Relaxed crystal structures

Ag2FeCl4 (I-42m), relaxed in r2SCAN+U+rVV10:
{"group": "I-42m", "cell": {"a": 5.394, "c": 12.174}, "sites": [["Ag", "4d", 0, 0.5, 0.25], ["Fe", "2a", 0, 0, 0], ["Cl", "8i", 0.2508, 0.2508, 0.1085]]}

Cs2AgFeCl6 (Fm-3m), relaxed in r2SCAN+U+rVV10:
{"group": "Fm-3m", "cell": {"a": 10.19}, "sites": [["Cs", "8c", 0.25, 0.25, 0.25], ["Ag", "4b", 0.5, 0.5, 0.5], ["Fe", "4a", 0, 0, 0], ["Cl", "24e", 0.2364, 0, 0]]}

Rb2AgFeCl6 (Fm-3m), relaxed in r2SCAN+U+rVV10:
{"group": "Fm-3m", "cell": {"a": 10.071}, "sites": [["Rb", "8c", 0.25, 0.25, 0.25], ["Ag", "4b", 0.5, 0.5, 0.5], ["Fe", "4a", 0, 0, 0], ["Cl", "24e", 0.2377, 0, 0]]}

K2AgFeCl6 (P21/c), relaxed in r2SCAN+U+rVV10:
{"group": "P2_1/n", "cell": {"a": 6.909, "b": 7.124, "c": 9.936, "beta": 90.32}, "sites": [["Fe", "2a", 0, 0, 0], ["Ag", "2d", 0, 0, 0.5], ["K", "4e", 0.5193, 0.9365, 0.2505], ["Cl", "4e", 0.0727, 0.0056, 0.2362], ["Cl", "4e", 0.7159, 0.1881, 0.0371], ["Cl", "4e", 0.186, 0.2821, 0.9661]]}

Rb2AgFeCl6 (Fm-3m), relaxed in PBE0:
{"group": "Fm-3m", "cell": {"a": 10.232}, "sites": [["Rb", "8c", 0.25, 0.25, 0.25], ["Ag", "4b", 0.5, 0.5, 0.5], ["Fe", "4a", 0, 0, 0], ["Cl", "24e", 0.2337, 0, 0]]}

Rb2FeCl6 (Fm-3m), relaxed in r2SCAN+U+rVV10:
{"group": "Fm-3m", "cell": {"a": 9.74}, "sites": [["Rb", "8c", 0.25, 0.25, 0.25], ["Fe", "4a", 0, 0, 0], ["Cl", "24e", 0.24, 0, 0]]}

Rb2AgFeCl6 (R-3m), relaxed in r2SCAN+U+rVV10:
{"group": "R-3m", "cell": {"a": 7.075, "c": 36.286}, "sites": [["Rb", "6c", 0, 0, 0.1248], ["Rb", "6c", 0, 0, 0.2929], ["Ag", "6c", 0, 0, 0.4127], ["Fe", "3a", 0, 0, 0], ["Fe", "3b", 0, 0, 0.5], ["Cl", "18h", 0.1632, 0.8368, 0.4626], ["Cl", "18h", 0.825, 0.175, 0.3717]]}

Rb2AgFeCl6 (C2/m), relaxed in r2SCAN+U+rVV10:
{"group": "C2/m", "cell": {"a": 12.302, "b": 7.132, "c": 7.153, "beta": 125.52}, "sites": [["Rb", "4i", 0.2501, 0, 0.7505], ["Ag", "2a", 0, 0, 0], ["Fe", "2d", 0, 0.5, 0.5], ["Cl", "4i", 0.2609, 0, 0.2439], ["Cl", "8j", 0.0086, 0.2628, 0.2721]]}

Rb2AgFeCl6 (P-3m1), relaxed in r2SCAN+U+rVV10:
{"group": "P-3m1", "cell": {"a": 6.968, "c": 6.373}, "sites": [["Fe", "1a", 0, 0, 0], ["Ag", "1b", 0, 0, 0.5], ["Rb", "2d", "1/3", "2/3", 0.7732], ["Cl", "6i", 0.1645, 0.8355, 0.215]]}
